Relaxed structures: Pbca PdSe2(001) on P3121 Te(10-10)

3 cells of PdSe2(001) on 4 of Te(10-10), with [100] along [0001]; the film is strained by +3.0% and +0.9% in the plane and −3.9% along its normal. The learned potential PET-MAD placed the film on the substrate, for up to three pairs of terminations. DFT then relaxed up to 6 Å on each side of the interface, with the rest of the substrate held and the rest of the film rigid, and the same atoms of each slab alone.

The strained slab of Pbca PdSe2(001) alone (36 Pd and 72 Se atoms), relaxed in r2SCAN+rVV10:
108
Lattice="0 5.9503 0 -17.8663 0 0 0 0 33.6" pbc="T T F"
Se -17.827 0.449 6.832
Se -11.872 0.449 6.832
Se -5.916 0.449 6.832
Se -14.85 2.024 6.832
Se -8.894 2.024 6.832
Se -2.939 2.024 6.832
Pd -12.601 2.703 7.574
Pd -6.646 2.703 7.574
Pd -0.69 2.703 7.574
Pd -15.579 5.721 7.575
Pd -9.623 5.721 7.575
Pd -3.668 5.721 7.575
Se -16.278 3.41 8.174
Se -10.322 3.41 8.174
Se -4.367 3.41 8.174
Se -13.3 5.014 8.174
Se -7.345 5.014 8.174
Se -1.389 5.014 8.174
Se -16.312 0.446 10.546
Se -10.357 0.446 10.546
Se -4.401 0.446 10.546
Se -13.336 2.042 10.539
Se -7.381 2.042 10.539
Se -1.425 2.042 10.539
Pd -15.604 2.736 11.216
Pd -9.648 2.736 11.216
Pd -3.693 2.736 11.216
Pd -12.627 5.709 11.219
Pd -6.671 5.709 11.219
Pd -0.716 5.709 11.219
Se -11.93 3.407 11.898
Se -5.974 3.407 11.898
Se -0.019 3.407 11.898
Se -14.9 5.019 11.893
Se -8.945 5.019 11.893
Se -2.989 5.019 11.893
Se -11.921 0.439 14.251
Se -5.966 0.439 14.251
Se -0.01 0.439 14.251
Se -14.893 2.042 14.26
Se -8.938 2.042 14.26
Se -2.982 2.042 14.26
Pd -12.622 2.736 14.937
Pd -6.667 2.736 14.937
Pd -0.711 2.736 14.937
Pd -15.598 5.71 14.937
Pd -9.643 5.71 14.937
Pd -3.688 5.71 14.937
Se -16.305 3.428 15.613
Se -10.35 3.428 15.613
Se -4.394 3.428 15.613
Se -13.317 5.037 15.627
Se -7.362 5.037 15.627
Se -1.407 5.037 15.627
Se -16.311 0.456 17.985
Se -10.356 0.456 17.985
Se -4.401 0.456 17.985
Se -13.327 2.053 17.971
Se -7.371 2.053 17.971
Se -1.416 2.053 17.971
Pd -15.604 2.736 18.661
Pd -9.648 2.736 18.661
Pd -3.693 2.736 18.661
Pd -12.627 5.709 18.664
Pd -6.671 5.709 18.664
Pd -0.716 5.709 18.664
Se -11.93 3.407 19.343
Se -5.974 3.407 19.343
Se -0.019 3.407 19.343
Se -14.9 5.019 19.338
Se -8.945 5.019 19.338
Se -2.989 5.019 19.338
Se -11.921 0.439 21.696
Se -5.966 0.439 21.696
Se -0.01 0.439 21.696
Se -14.893 2.042 21.705
Se -8.938 2.042 21.705
Se -2.982 2.042 21.705
Pd -12.622 2.736 22.383
Pd -6.667 2.736 22.383
Pd -0.711 2.736 22.383
Pd -15.598 5.71 22.382
Pd -9.643 5.71 22.382
Pd -3.688 5.71 22.382
Se -16.3 3.421 23.039
Se -10.345 3.421 23.039
Se -4.389 3.421 23.039
Se -13.322 5.023 23.042
Se -7.367 5.023 23.042
Se -1.411 5.023 23.042
Se -16.265 0.443 25.424
Se -10.31 0.443 25.424
Se -4.354 0.443 25.424
Se -13.286 2.048 25.424
Se -7.33 2.048 25.424
Se -1.375 2.048 25.424
Pd -15.57 2.756 26.031
Pd -9.614 2.756 26.031
Pd -3.659 2.756 26.031
Pd -12.594 5.682 26.036
Pd -6.639 5.682 26.036
Pd -0.683 5.682 26.036
Se -17.828 3.415 26.775
Se -11.872 3.415 26.775
Se -5.917 3.415 26.775
Se -14.854 5.024 26.776
Se -8.899 5.024 26.776
Se -2.943 5.024 26.776
